Relaxed crystal structures

MnFe6B2 (Immm), relaxed in r2SCAN:
{"group": "Immm", "cell": {"a": 6.776, "b": 6.996, "c": 7.882}, "sites": [["Mn", "2a", 0, 0, 0], ["Mn", "2c", 0.5, 0.5, 0], ["Fe", "8l", 0, 0.217, 0.246], ["Fe", "8m", 0.2999, 0, 0.3193], ["Fe", "8n", 0.2904, 0.1966, 0], ["B", "4g", 0, 0.3438, 0], ["B", "4j", 0.5, 0, 0.1122]]}

MnFe2B3 (Cmcm), relaxed in r2SCAN:
{"group": "Cmcm", "cell": {"a": 2.944, "b": 22.862, "c": 2.927}, "sites": [["Mn", "4c", 0, 0.7144, 0.25], ["Fe", "4c", 0, 0.0486, 0.25], ["Fe", "4c", 0, 0.3831, 0.25], ["B", "4c", 0, 0.1444, 0.25], ["B", "4c", 0, 0.4783, 0.25], ["B", "4c", 0, 0.8111, 0.25]]}

MnFe2B3 (Pmma), relaxed in r2SCAN:
{"group": "Pmma", "cell": {"a": 2.917, "b": 2.905, "c": 12.175}, "sites": [["Mn", "2f", 0.25, 0.5, 0.4085], ["Fe", "2e", 0.25, 0, 0.0912], ["Fe", "2f", 0.25, 0.5, 0.7788], ["B", "2e", 0.25, 0, 0.2707], ["B", "2f", 0.25, 0.5, 0.9588], ["B", "2e", 0.25, 0, 0.6472]]}

FeB (R-3m), relaxed in r2SCAN:
{"group": "R-3m", "cell": {"a": 2.957, "c": 14.099}, "sites": [["Fe", "6c", 0, 0, 0.0957], ["B", "6c", 0, 0, 0.3341]]}

FeB (Pccn), relaxed in r2SCAN:
{"group": "Pccn", "cell": {"a": 6.462, "b": 6.496, "c": 15.843}, "sites": [["Fe", "4c", 0.25, 0.25, 0.1978], ["Fe", "8e", 0.6565, 0.0439, 0.1865], ["Fe", "8e", 0.456, 0.6631, 0.1853], ["Fe", "4d", 0.25, 0.75, 0.9516], ["Fe", "8e", 0.1511, 0.0533, 0.05], ["Fe", "8e", 0.9511, 0.6484, 0.0475], ["B", "4c", 0.25, 0.25, 0.8471], ["B", "8e", 0.1549, 0.5467, 0.1547], ["B", "8e", 0.9522, 0.1495, 0.1549], ["B", "4d", 0.25, 0.75, 0.0899], ["B", "8e", 0.6478, 0.5492, 0.0876], ["B", "8e", 0.4485, 0.1511, 0.0925]]}

Mn3Fe7B10 (Pccn), relaxed in r2SCAN:
{"group": "Pccn", "cell": {"a": 6.492, "b": 6.526, "c": 15.927}, "sites": [["Mn", "4c", 0.25, 0.25, 0.1991], ["Mn", "8e", 0.6565, 0.047, 0.1892], ["Fe", "8e", 0.4536, 0.6654, 0.1813], ["Fe", "4d", 0.25, 0.75, 0.9505], ["Fe", "8e", 0.1506, 0.0529, 0.049], ["Fe", "8e", 0.9506, 0.6473, 0.0466], ["B", "4c", 0.25, 0.25, 0.8462], ["B", "8e", 0.1567, 0.547, 0.1537], ["B", "8e", 0.9543, 0.1475, 0.1541], ["B", "4d", 0.25, 0.75, 0.0877], ["B", "8e", 0.6484, 0.5502, 0.088], ["B", "8e", 0.4467, 0.1518, 0.0923]]}
